Relaxed point defects in Ca4P2O9 (P21)

Each is one defect in a periodic cell, named by the atoms that it adds and removes. Nearby atoms may have rearranged, and its site needn't be the most stable one. Unless it was free, the lattice is the bulk crystal's, which may come from another functional.

Mn in place of one P atom (Ca32MnO72P15, charge +2), loosely relaxed in r2SCAN:
120
Lattice="6.8549 0 9.4341 7.1427 0 -9.4276 0 11.9442 0" pbc="T T T"
Ca 6.92 3.263 -8.447
O 7.655 6.546 -6.965
O 6.818 9.541 -6.705
P 8.753 5.63 -6.442
Ca 7.173 11.881 -6.015
O 6.439 2.283 -5.9
P 5.123 3.09 -5.847
Ca 8.685 2.739 -5.114
O 8.523 5.11 -5.006
O 9.099 9.915 -4.892
O 5.414 6.694 -4.824
O 8.723 0.606 -4.592
O 4.984 3.83 -4.52
Ca 5.122 8.771 -4.447
O 5.609 11.113 -4.446
Ca 3.6 5.722 -3.878
Ca 10.64 5.658 -3.929
O 7.601 8.172 -3.574
Ca 6.814 5.691 -3.523
Mn 8.965 9.035 -3.547
O 10.297 8.099 -3.339
O 3.248 7.964 -3.134
P 5.409 11.563 -2.986
O 4.121 0.441 -2.905
O 11.068 0.432 -2.896
O 2.767 3.038 -2.788
O 9.769 3.039 -2.804
O 7.362 3.444 -2.755
Ca 1.846 0.443 -2.376
O 6.51 0.523 -2.447
Ca 5.132 2.716 -2.37
Ca 12.16 2.73 -2.371
O 2.062 10.006 -2.36
Ca 8.843 0.647 -2.333
O 8.911 10.082 -2.289
O 1.889 5.352 -2.163
O 8.87 5.367 -2.199
O 12.265 10.239 -2.211
P 1.662 3.817 -2.064
P 8.678 3.831 -2.064
O 5.316 10.284 -2.109
O 4.999 5.11 -2.004
O 11.991 5.103 -2.028
O 12.859 7.349 -1.522
O 5.873 7.356 -1.469
P 12.339 6.041 -0.863
Ca 3.742 8.679 -0.936
Ca 10.813 8.667 -0.915
P 5.348 6.045 -0.833
Ca 7.132 9.242 -0.814
O 1.623 3.468 -0.57
O 8.688 3.494 -0.566
Ca 5.239 0.122 -0.127
Ca 12.262 0.117 -0.114
O 5.172 2.3 -0.145
O 12.136 2.303 -0.135
O 9.881 0.397 -0.014
O 2.896 0.467 0.005
O 13.414 5.449 0.049
O 4.11 6.385 0.027
O 11.102 6.406 -0.01
O 0.589 11.45 -0.036
O 7.548 11.435 0.014
O 6.428 5.441 0.071
Ca 1.73 6.042 0.077
Ca 8.72 6.065 0.078
O 1.83 8.251 0.135
O 8.877 8.293 0.132
O 12.409 9.526 0.491
O 5.298 9.404 0.651
P 1.675 0.097 0.868
P 8.67 0.077 0.884
Ca 3.276 2.767 0.952
Ca 10.277 2.76 1.029
Ca 6.795 3.268 0.99
O 8.195 1.4 1.542
O 1.16 1.386 1.567
P 12.354 9.816 2.001
O 2.038 11.081 2.013
O 1.724 4.384 2.07
O 8.711 4.418 2.068
P 5.293 9.857 2.115
O 9.009 11.081 2.052
O 12.05 11.331 2.148
O 5.118 11.397 2.122
Ca 1.835 8.71 2.299
O 4.972 4.078 2.355
O 11.998 4.07 2.384
Ca 5.149 6.414 2.377
Ca 12.145 6.437 2.385
Ca 8.868 8.723 2.412
O 7.509 6.584 2.477
O 11.283 8.93 2.645
O 6.61 9.524 2.842
O 4.166 9.18 2.912
P 8.601 5.653 2.997
O 2.896 6.46 2.986
O 9.894 6.469 2.991
O 3.737 2.132 3.266
Ca 7.059 0.017 3.416
O 10.748 2.163 3.363
O 6.277 2.296 3.492
P 4.951 3.077 3.536
Ca 3.433 11.81 3.812
Ca 10.363 11.799 3.921
Ca 8.505 2.767 4.425
O 8.369 5.144 4.433
O 5.251 6.696 4.623
O 9.44 9.637 4.607
O 8.538 0.659 4.853
O 4.747 3.769 4.874
Ca 5.512 8.81 4.977
O 5.451 11.204 4.951
O 7.632 8.274 5.819
P 8.991 8.984 5.915
Ca 6.781 5.897 5.975
P 5.22 11.573 6.428
O 7.211 3.497 6.628
O 6.313 0.503 7.03
Ca 7.094 9.259 8.418

Mn in place of one P atom (Ca32MnO72P15, atomic moments summing to 1.9 μB), loosely relaxed in r2SCAN:
120
Lattice="6.8549 0 9.4341 7.1427 0 -9.4276 0 11.9442 0" pbc="T T T"
Ca 6.901 3.26 -8.42
O 7.66 6.549 -6.968
O 6.817 9.528 -6.668
P 8.745 5.634 -6.412
Ca 7.194 11.918 -6.01
O 6.412 2.314 -5.902
P 5.057 3.053 -5.885
Ca 8.674 2.789 -5.028
O 8.521 5.178 -4.958
O 9.401 9.787 -4.98
O 5.436 6.648 -4.816
O 8.69 0.69 -4.614
O 4.786 3.734 -4.552
O 5.612 11.133 -4.468
Ca 5.365 8.749 -4.41
Ca 3.637 5.75 -3.886
Ca 10.657 5.736 -3.892
O 7.574 8.268 -3.454
Mn 9.082 9.035 -3.534
Ca 6.918 5.915 -3.417
O 3.247 8.028 -3.222
O 10.387 7.982 -3.171
O 4.101 0.473 -2.971
O 11.102 0.476 -2.958
P 5.389 11.595 -3.016
O 7.337 3.534 -2.767
O 2.732 2.998 -2.729
O 9.735 3.008 -2.73
O 6.482 0.557 -2.461
Ca 1.85 0.461 -2.409
Ca 8.851 0.512 -2.396
Ca 5.136 2.735 -2.383
Ca 12.143 2.745 -2.38
O 2.065 10.036 -2.366
O 9.098 10.107 -2.204
O 1.925 5.357 -2.135
O 8.912 5.359 -2.135
O 5.282 10.325 -2.134
O 12.309 10.335 -2.134
P 1.65 3.831 -2.031
P 8.65 3.832 -2.028
O 4.986 5.097 -2.003
O 12 5.111 -2.004
O 5.829 7.344 -1.485
O 12.9 7.338 -1.487
Ca 3.75 8.692 -0.973
Ca 7.222 9.238 -0.991
Ca 10.751 8.712 -0.936
P 5.322 6.034 -0.832
P 12.345 6.046 -0.836
O 1.602 3.499 -0.532
O 8.61 3.498 -0.529
Ca 5.255 0.096 -0.119
Ca 12.255 0.098 -0.119
O 5.15 2.295 -0.149
O 12.144 2.295 -0.145
O 0.581 11.444 -0.077
O 2.891 0.449 -0.025
O 9.884 0.44 -0.004
O 4.09 6.369 0.031
O 11.11 6.407 0.014
O 7.563 11.442 -0.036
O 6.415 5.448 0.068
O 13.411 5.438 0.084
Ca 1.72 6.065 0.114
Ca 8.733 6.07 0.122
O 1.851 8.262 0.129
O 8.84 8.261 0.16
O 5.386 9.477 0.525
O 12.408 9.485 0.528
P 1.663 0.091 0.834
P 8.658 0.086 0.859
Ca 3.257 2.747 0.964
Ca 10.254 2.732 0.981
Ca 6.762 3.264 1.007
O 1.139 1.386 1.509
O 8.144 1.387 1.532
P 5.346 9.803 2.026
P 12.357 9.808 2.029
O 2.013 11.088 1.991
O 9.009 11.083 2.017
O 8.697 4.348 2.14
O 1.694 4.357 2.14
O 5.065 11.328 2.135
O 12.074 11.333 2.139
Ca 1.865 8.718 2.338
O 4.95 4.074 2.362
O 11.937 4.063 2.37
Ca 5.15 6.437 2.408
Ca 12.147 6.43 2.407
Ca 8.859 8.715 2.388
O 7.513 6.535 2.464
O 4.273 8.954 2.716
O 11.276 8.965 2.714
O 6.662 9.526 2.765
P 8.604 5.625 3.015
O 2.896 6.444 2.968
O 9.896 6.439 2.958
O 3.734 2.095 3.221
O 10.738 2.076 3.245
Ca 7.041 11.917 3.416
O 6.264 2.31 3.522
P 4.916 3.06 3.536
Ca 10.354 11.747 3.893
Ca 3.373 11.799 3.868
Ca 8.533 2.779 4.407
O 8.389 5.167 4.47
O 5.317 6.646 4.615
O 9.257 9.695 4.564
O 8.54 0.677 4.814
O 4.641 3.73 4.872
Ca 5.308 8.751 5.019
O 5.461 11.145 4.958
O 7.583 8.299 5.893
P 8.945 9.022 5.893
Ca 6.815 5.952 6.015
P 5.252 11.607 6.412
O 7.194 3.548 6.659
O 6.342 0.578 6.957
Ca 7.096 9.246 8.418

Mn in place of one P atom (Ca32MnO72P15, charge -2, atomic moments summing to 3.7 μB), loosely relaxed in r2SCAN:
120
Lattice="6.8549 0 9.4341 7.1427 0 -9.4276 0 11.9442 0" pbc="T T T"
Ca 6.914 3.25 -8.396
O 7.612 6.536 -6.916
O 6.825 9.545 -6.701
P 8.783 5.658 -6.481
Ca 7.175 0.028 -6.056
O 6.363 2.317 -5.882
P 4.993 3.02 -5.916
O 8.707 5.217 -5.021
O 9.445 9.725 -4.894
Ca 8.644 2.804 -4.763
O 5.408 6.66 -4.812
O 8.667 0.629 -4.662
O 4.582 3.702 -4.619
O 5.632 11.141 -4.489
Ca 5.475 8.747 -4.401
Ca 3.658 5.769 -3.821
Ca 10.57 5.776 -3.707
O 7.741 8.342 -3.628
P 9.108 9.045 -3.575
Ca 7.024 5.917 -3.476
O 10.287 8.079 -3.26
O 7.222 3.628 -3.188
O 3.231 8.039 -3.21
O 11.12 0.34 -3.042
O 4.095 0.451 -3.008
P 5.394 11.591 -3.035
O 2.702 2.986 -2.699
O 9.7 2.582 -2.599
Ca 5.23 2.791 -2.454
Ca 1.856 0.485 -2.415
Ca 8.873 0.47 -2.424
O 6.469 0.55 -2.445
Ca 12.006 2.687 -2.368
O 9.065 10.028 -2.377
O 2.057 10.054 -2.376
O 12.328 10.229 -2.195
O 5.29 10.306 -2.174
O 1.904 5.34 -2.076
O 8.797 5.763 -2.099
P 1.618 3.815 -1.999
O 5.008 5.115 -1.986
Mn 8.578 3.884 -1.944
O 11.96 5.08 -1.922
O 5.822 7.391 -1.538
Ca 3.742 8.724 -0.976
Ca 10.724 8.69 -0.982
Ca 7.255 9.208 -1.03
P 12.35 6.044 -0.793
P 5.328 6.094 -0.848
O 1.585 3.449 -0.511
O 5.198 2.337 -0.163
Ca 5.321 0.147 -0.132
Ca 12.287 0.059 -0.141
O 12.216 2.224 -0.14
O 8.794 3.817 -0.126
O 0.62 11.404 -0.083
O 7.596 11.362 -0.079
O 9.913 0.349 0
O 2.921 0.443 -0.032
O 4.067 6.451 -0.034
O 13.431 5.441 0.107
O 6.366 5.548 0.131
Ca 1.747 6.091 0.134
Ca 8.759 6.091 0.105
O 11.16 6.482 0.073
O 1.834 8.294 0.134
O 8.869 8.349 0.191
O 5.39 9.494 0.499
O 12.394 9.484 0.506
P 8.663 0.027 0.837
P 1.692 0.075 0.825
Ca 10.275 2.674 0.942
Ca 3.291 2.754 0.973
Ca 6.849 3.333 1.02
O 8.098 1.327 1.461
O 1.137 1.36 1.484
O 1.702 4.398 2.049
P 5.37 9.816 2.001
P 12.353 9.802 2.012
O 2.052 11.082 1.985
O 8.994 11.066 2.036
O 5.101 11.342 2.114
O 12.053 11.321 2.121
O 11.9 4.03 2.339
O 4.96 4.066 2.402
Ca 5.15 6.412 2.414
Ca 12.12 6.396 2.428
Ca 1.871 8.734 2.37
Ca 8.868 8.692 2.399
O 8.591 4.214 2.476
O 7.488 6.5 2.526
O 2.878 6.522 2.709
O 11.292 8.947 2.713
O 4.292 8.981 2.702
O 6.686 9.515 2.722
O 9.872 6.385 2.896
P 8.574 5.608 3.115
O 3.774 2.046 3.191
O 10.728 1.997 3.177
Ca 7.057 0.023 3.397
O 6.265 2.326 3.627
P 4.9 3.045 3.573
Ca 10.349 11.736 3.898
Ca 3.367 11.767 3.897
Ca 8.574 2.841 4.466
O 8.416 5.331 4.625
O 5.245 6.619 4.648
O 9.237 9.691 4.561
O 8.549 0.703 4.814
O 4.538 3.708 4.897
O 5.556 11.088 4.924
Ca 5.256 8.731 4.995
O 7.563 8.311 5.907
P 8.93 9.026 5.894
Ca 6.768 5.953 6.061
P 5.289 11.518 6.375
O 7.156 3.549 6.692
O 6.343 0.491 6.98
O 5.767 7.304 7.918
Ca 7.091 9.231 8.394

Mn in place of one P atom (Ca32MnO72P15, charge -4, atomic moments summing to 4.1 μB), loosely relaxed in r2SCAN:
120
Lattice="6.8549 0 9.4341 7.1427 0 -9.4276 0 11.9442 0" pbc="T T T"
Ca 6.92 3.21 -8.378
O 7.673 6.509 -7.021
O 6.794 9.536 -6.835
P 8.746 5.609 -6.421
Ca 7.243 11.86 -6.023
O 6.43 2.329 -5.919
P 5.069 3.055 -5.879
Ca 8.752 2.78 -5.053
O 8.511 5.15 -4.972
O 10.045 9.717 -5.023
O 5.461 6.655 -4.874
O 8.691 0.706 -4.66
O 4.799 3.75 -4.557
Ca 5.959 8.768 -4.514
O 5.603 11.176 -4.504
Ca 3.664 5.901 -3.898
Ca 10.635 5.82 -3.831
Mn 8.89 8.913 -3.682
Ca 6.955 5.921 -3.405
O 3.108 8.109 -3.244
O 11.174 0.541 -3.059
O 4.098 0.562 -3.063
P 5.383 11.668 -3.06
O 10.561 7.792 -2.972
O 7.287 8.02 -2.859
O 9.749 2.941 -2.7
O 2.723 3.013 -2.745
O 7.348 3.473 -2.75
O 6.471 0.64 -2.518
Ca 8.875 0.377 -2.429
Ca 1.859 0.548 -2.428
Ca 5.145 2.76 -2.421
Ca 12.159 2.762 -2.39
O 1.971 10.147 -2.407
P 1.614 3.84 -2.08
O 5.017 5.139 -2.089
O 8.932 5.278 -2.129
O 1.896 5.362 -2.141
O 9.047 10.225 -2.053
O 5.23 10.45 -2.145
O 12.337 10.452 -2.069
P 8.66 3.766 -2.016
O 12.053 5.108 -1.976
Ca 10.559 8.867 -1.092
Ca 3.654 8.992 -1.036
Ca 7.276 9.333 -1.045
P 12.384 6.006 -0.774
O 5.034 7.272 -0.779
P 5.06 5.763 -0.675
O 1.489 3.432 -0.607
O 8.616 3.445 -0.511
Ca 12.221 0.095 -0.154
O 5.165 2.344 -0.17
Ca 5.237 0.144 -0.112
O 2.886 0.389 -0.105
O 12.159 2.301 -0.147
O 9.894 0.558 0.032
O 6.38 5.348 0.017
Ca 8.693 6.143 0.02
O 11.135 6.428 0.015
O 0.547 11.478 -0.043
Ca 1.604 6.135 0.093
O 1.883 8.301 0.135
O 7.514 11.678 0.059
O 3.866 5.278 0.174
O 13.336 5.301 0.208
O 8.787 8.263 0.229
O 12.285 9.566 0.45
O 5.392 9.766 0.355
P 1.683 0.108 0.819
P 8.683 0.204 0.908
Ca 3.314 3.029 0.911
Ca 10.29 2.781 0.992
Ca 6.804 3.254 1
O 1.212 1.422 1.481
O 8.258 1.492 1.673
P 5.386 9.81 1.885
P 12.3 9.856 1.953
O 2.032 11.113 1.976
O 9.048 11.133 2.002
O 12.066 11.388 2.112
O 1.667 4.305 2.162
O 8.716 4.326 2.176
O 5.021 11.293 2.203
O 5.102 4.054 2.431
O 11.922 4.06 2.374
Ca 5.162 6.423 2.402
Ca 12.162 6.432 2.379
O 7.53 6.515 2.416
O 4.431 8.739 2.392
Ca 8.88 8.724 2.369
O 6.748 9.574 2.532
Ca 1.97 8.765 2.555
O 11.24 9.037 2.688
O 2.914 6.375 2.935
O 9.912 6.444 2.933
P 8.62 5.634 3.001
O 3.729 2.125 3.14
O 10.762 2.067 3.258
Ca 7.084 11.813 3.431
O 6.236 2.199 3.612
P 4.929 3.016 3.563
Ca 10.364 11.725 3.897
Ca 3.416 11.763 3.927
Ca 8.505 2.788 4.351
O 8.406 5.222 4.469
O 9.044 9.768 4.526
O 5.332 6.627 4.553
O 8.561 0.706 4.799
O 4.589 3.673 4.889
Ca 4.853 8.765 5.033
O 5.609 11.122 5
O 7.456 8.382 5.949
P 8.814 9.094 5.872
Ca 6.798 6.084 6.011
P 5.319 11.654 6.402
O 7.195 3.573 6.539
O 6.379 0.662 6.963
O 6.043 7.206 8.111
Ca 7.055 9.264 8.448

Mn in place of one P atom (Ca32MnO72P15, charge -3, atomic moments summing to 4.5 μB), loosely relaxed in r2SCAN:
120
Lattice="6.8549 0 9.4341 7.1427 0 -9.4276 0 11.9442 0" pbc="T T T"
Ca 6.921 3.224 -8.381
O 7.676 6.59 -6.961
O 6.839 9.536 -6.675
P 8.744 5.65 -6.409
Ca 7.236 11.914 -6.049
O 6.45 2.332 -5.933
P 5.088 3.06 -5.876
O 9.896 9.691 -5.11
Ca 8.744 2.781 -4.99
O 8.498 5.153 -4.973
O 5.385 6.616 -4.87
O 8.67 0.692 -4.628
O 4.843 3.74 -4.542
O 5.634 11.182 -4.504
Ca 5.513 8.736 -4.372
Ca 3.659 5.798 -3.822
Ca 10.643 5.782 -3.799
Mn 8.892 8.927 -3.639
Ca 6.923 5.927 -3.429
O 3.27 8.141 -3.277
O 11.149 0.524 -3.052
O 4.102 0.553 -3.074
O 7.192 8.098 -3.062
P 5.383 11.655 -3.06
O 10.503 7.803 -2.995
O 2.747 3.042 -2.755
O 7.367 3.453 -2.75
O 9.78 3.015 -2.706
O 6.462 0.604 -2.464
Ca 8.866 0.368 -2.386
Ca 1.858 0.532 -2.429
Ca 5.161 2.738 -2.409
Ca 12.17 2.75 -2.382
O 2.037 10.122 -2.415
O 5.209 10.406 -2.185
P 1.625 3.844 -2.084
O 5.048 5.099 -2.054
O 8.88 5.317 -2.113
O 1.899 5.37 -2.132
O 9.036 10.196 -2.061
P 8.663 3.793 -2.007
O 12.068 5.097 -1.968
O 12.317 10.451 -2.026
Ca 10.583 8.845 -1.069
Ca 7.245 9.272 -1.078
Ca 3.688 8.972 -1.014
O 5.157 7.29 -0.876
P 12.404 6.023 -0.79
P 5.118 5.786 -0.67
O 1.502 3.439 -0.61
O 8.637 3.454 -0.506
O 5.172 2.352 -0.164
Ca 12.253 0.081 -0.121
Ca 5.259 0.156 -0.101
O 2.903 0.442 -0.106
O 12.17 2.287 -0.137
O 0.586 11.477 -0.107
O 9.911 0.522 0.037
O 6.413 5.359 0.05
O 11.155 6.476 -0.022
O 7.536 11.63 0.048
Ca 1.605 6.111 0.089
Ca 8.75 6.117 0.078
O 1.903 8.287 0.118
O 13.341 5.334 0.222
O 3.903 5.384 0.196
O 8.773 8.247 0.204
O 5.408 9.767 0.355
O 12.418 9.471 0.524
P 1.69 0.123 0.789
P 8.691 0.17 0.909
Ca 3.328 3.045 0.912
Ca 10.292 2.754 0.999
Ca 6.812 3.244 1.013
O 1.174 1.411 1.467
O 8.254 1.461 1.659
P 5.398 9.811 1.885
O 2.033 11.116 1.937
P 12.375 9.805 2.019
O 9.061 11.112 2.013
O 1.669 4.39 2.115
O 12.095 11.335 2.124
O 8.669 4.278 2.212
O 5.017 11.286 2.208
O 5.075 4.033 2.424
O 11.929 4.067 2.38
Ca 5.152 6.392 2.416
Ca 12.161 6.441 2.372
O 4.431 8.738 2.381
Ca 8.882 8.721 2.352
Ca 1.977 8.764 2.423
O 7.485 6.486 2.46
O 6.749 9.572 2.549
O 9.887 6.428 2.741
O 11.291 8.98 2.718
P 8.616 5.622 2.984
O 2.91 6.425 2.992
O 3.695 2.122 3.16
O 10.779 2.074 3.265
Ca 7.068 11.81 3.453
O 6.215 2.174 3.597
P 4.912 3 3.564
Ca 3.382 11.757 3.92
Ca 10.373 11.766 3.89
Ca 8.481 2.795 4.358
O 8.496 5.258 4.476
O 9.148 9.763 4.518
O 5.31 6.628 4.574
O 8.557 0.708 4.8
O 4.608 3.668 4.891
Ca 4.76 8.747 4.949
O 5.556 11.07 5.014
O 7.598 8.314 5.932
P 8.918 9.079 5.859
Ca 6.819 6.084 5.985
P 5.29 11.633 6.413
O 7.212 3.573 6.529
O 6.369 0.643 6.931
O 6.066 7.203 8.06
Ca 7.084 9.251 8.396

Mn in place of one P atom (Ca32MnO72P15, charge -1, atomic moments summing to 2.9 μB), loosely relaxed in r2SCAN:
120
Lattice="6.8549 0 9.4341 7.1427 0 -9.4276 0 11.9442 0" pbc="T T T"
Ca 6.898 3.257 -8.4
O 7.663 6.555 -6.953
O 6.848 9.551 -6.671
P 8.739 5.632 -6.389
Ca 7.173 0.005 -6.035
O 6.404 2.324 -5.89
P 5.04 3.05 -5.884
Ca 8.662 2.784 -4.976
O 9.909 9.636 -4.998
O 8.507 5.186 -4.933
O 5.42 6.645 -4.807
O 8.665 0.658 -4.609
O 4.741 3.718 -4.553
O 5.603 11.165 -4.491
Ca 5.374 8.768 -4.389
Ca 3.643 5.749 -3.861
Ca 10.658 5.738 -3.85
Mn 9.099 9.004 -3.57
Ca 6.941 6.033 -3.383
O 7.438 8.364 -3.392
O 3.245 8.031 -3.212
O 10.439 7.917 -3.095
O 4.093 0.514 -3.012
O 11.112 0.504 -3.001
P 5.372 11.617 -3.038
O 7.332 3.531 -2.766
O 2.712 3.005 -2.721
O 9.736 3.04 -2.73
O 6.468 0.561 -2.458
Ca 8.851 0.428 -2.382
Ca 1.848 0.474 -2.421
Ca 5.133 2.74 -2.386
Ca 12.14 2.757 -2.373
O 2.076 10.056 -2.371
O 9.077 10.101 -2.179
O 5.226 10.347 -2.172
O 1.917 5.368 -2.118
O 8.887 5.365 -2.106
O 12.298 10.387 -2.091
P 1.631 3.845 -2.027
P 8.635 3.837 -2.019
O 4.981 5.079 -1.992
O 12.002 5.112 -1.978
O 5.787 7.327 -1.438
Ca 7.239 9.238 -1.081
Ca 3.753 8.692 -0.974
Ca 10.711 8.738 -0.954
P 5.301 6.003 -0.807
P 12.358 6.039 -0.806
O 1.583 3.503 -0.528
O 8.6 3.484 -0.523
Ca 5.257 0.095 -0.132
Ca 12.255 0.087 -0.124
O 5.138 2.301 -0.147
O 12.15 2.289 -0.136
O 0.583 11.441 -0.077
O 2.889 0.453 -0.024
O 9.892 0.461 -0.009
O 11.12 6.43 0.022
O 7.566 11.477 -0.033
O 6.408 5.423 0.081
O 13.389 5.402 0.137
Ca 1.683 6.087 0.129
Ca 8.738 6.08 0.135
O 4.063 6.301 0.059
O 1.861 8.28 0.143
O 8.814 8.254 0.168
O 5.424 9.594 0.4
O 12.428 9.476 0.524
P 1.663 0.088 0.836
P 8.669 0.098 0.859
Ca 10.254 2.733 0.974
Ca 3.246 2.755 0.967
Ca 6.758 3.247 1.012
O 1.129 1.382 1.508
O 8.163 1.394 1.552
P 5.388 9.786 1.923
P 12.382 9.802 2.023
O 2.014 11.093 1.997
O 9.037 11.088 2.004
O 5.017 11.282 2.142
O 12.075 11.324 2.13
O 1.679 4.35 2.168
O 8.682 4.319 2.175
O 4.939 4.05 2.36
O 11.922 4.064 2.376
Ca 5.147 6.408 2.415
Ca 12.152 6.438 2.416
Ca 1.926 8.731 2.372
Ca 8.878 8.716 2.374
O 7.509 6.516 2.466
O 4.383 8.788 2.499
O 6.718 9.561 2.638
O 11.311 8.946 2.71
O 9.892 6.429 2.92
P 8.603 5.616 3.022
O 2.896 6.429 2.986
O 3.713 2.086 3.222
O 10.738 2.061 3.226
Ca 7.032 11.89 3.405
O 6.246 2.289 3.52
P 4.898 3.043 3.539
Ca 3.377 11.791 3.898
Ca 10.347 11.751 3.885
Ca 8.513 2.783 4.404
O 8.403 5.19 4.488
O 5.306 6.642 4.609
O 9.274 9.694 4.561
O 8.526 0.677 4.801
O 4.629 3.714 4.873
Ca 4.999 8.762 4.945
O 5.503 11.131 4.976
O 7.587 8.32 5.903
P 8.947 9.031 5.894
Ca 6.82 6.044 6.021
P 5.261 11.624 6.412
O 7.178 3.572 6.657
O 6.345 0.607 6.956
O 5.841 7.302 7.987
Ca 7.098 9.243 8.4

Mn in place of one P atom (Ca32MnO72P15, charge +1, atomic moments summing to 1 μB), loosely relaxed in r2SCAN:
120
Lattice="6.8549 0 9.4341 7.1427 0 -9.4276 0 11.9442 0" pbc="T T T"
Ca 6.915 3.266 -8.437
O 7.654 6.559 -6.965
O 6.824 9.555 -6.736
P 8.747 5.641 -6.432
Ca 7.176 11.9 -6.021
O 6.434 2.292 -5.932
P 5.106 3.08 -5.864
Ca 8.683 2.764 -5.075
O 8.512 5.135 -4.994
O 9.267 9.846 -4.912
O 5.409 6.674 -4.814
O 8.709 0.649 -4.614
O 4.946 3.795 -4.53
Ca 5.179 8.755 -4.423
O 5.623 11.109 -4.449
Ca 3.615 5.713 -3.876
Ca 10.644 5.71 -3.921
Ca 6.852 5.787 -3.474
O 7.552 8.256 -3.476
Mn 8.998 9.033 -3.526
O 10.288 8 -3.246
O 3.241 7.964 -3.137
O 4.113 0.457 -2.954
P 5.399 11.573 -2.998
O 11.088 0.445 -2.886
O 9.757 3.021 -2.778
O 2.771 3.058 -2.788
O 7.354 3.475 -2.765
Ca 1.846 0.432 -2.389
O 6.496 0.531 -2.446
Ca 8.846 0.568 -2.369
Ca 5.14 2.722 -2.378
Ca 12.151 2.74 -2.372
O 2.051 10.007 -2.36
O 8.886 5.358 -2.176
O 9.039 10.086 -2.228
O 12.308 10.258 -2.213
P 1.658 3.826 -2.063
P 8.669 3.825 -2.051
O 1.884 5.36 -2.149
O 5.282 10.308 -2.105
O 4.996 5.099 -1.999
O 12.003 5.112 -2.026
O 5.837 7.352 -1.458
O 12.884 7.35 -1.511
P 12.345 6.05 -0.857
Ca 3.746 8.679 -0.937
Ca 10.76 8.689 -0.94
Ca 7.175 9.233 -0.892
P 5.331 6.035 -0.824
O 1.62 3.465 -0.572
O 8.656 3.49 -0.553
Ca 5.253 0.112 -0.125
Ca 12.245 0.105 -0.127
O 5.162 2.299 -0.148
O 12.14 2.298 -0.135
O 0.584 11.46 -0.057
O 2.9 0.449 -0.022
O 9.881 0.399 -0.007
O 4.092 6.355 0.039
O 11.105 6.411 -0.011
O 7.549 11.427 0.004
O 6.422 5.441 0.074
O 13.411 5.445 0.06
Ca 1.714 6.057 0.09
Ca 8.728 6.064 0.093
O 1.839 8.261 0.144
O 8.851 8.272 0.163
O 12.38 9.551 0.48
O 5.344 9.407 0.619
P 1.676 0.099 0.847
P 8.664 0.072 0.878
Ca 10.264 2.749 1.012
Ca 3.27 2.767 0.956
Ca 6.784 3.263 0.995
O 1.171 1.397 1.531
O 8.18 1.394 1.536
P 12.347 9.823 1.994
O 2.028 11.09 1.998
O 1.719 4.394 2.081
O 8.711 4.397 2.084
P 5.32 9.837 2.092
O 9.003 11.083 2.052
O 5.108 11.374 2.115
O 12.041 11.338 2.153
Ca 1.841 8.717 2.328
O 4.961 4.079 2.356
O 11.969 4.071 2.375
Ca 5.148 6.428 2.398
Ca 12.142 6.443 2.401
Ca 8.863 8.717 2.408
O 7.506 6.561 2.476
O 11.293 8.929 2.655
O 6.63 9.525 2.836
O 4.199 9.116 2.852
P 8.602 5.641 3.002
O 2.893 6.464 2.994
O 9.891 6.462 2.986
O 3.738 2.117 3.245
O 10.744 2.139 3.328
Ca 7.045 0.008 3.409
O 6.275 2.308 3.497
P 4.936 3.072 3.534
Ca 3.404 11.796 3.821
Ca 10.364 11.783 3.921
Ca 8.508 2.768 4.429
O 8.376 5.141 4.442
O 5.282 6.685 4.614
O 9.437 9.643 4.608
O 8.532 0.659 4.84
O 4.703 3.754 4.872
O 5.44 11.206 4.938
Ca 5.434 8.795 5.005
O 7.623 8.286 5.804
P 8.986 8.986 5.912
Ca 6.791 5.919 5.979
P 5.238 11.586 6.416
O 7.211 3.502 6.624
O 6.332 0.532 6.993
Ca 7.088 9.254 8.434
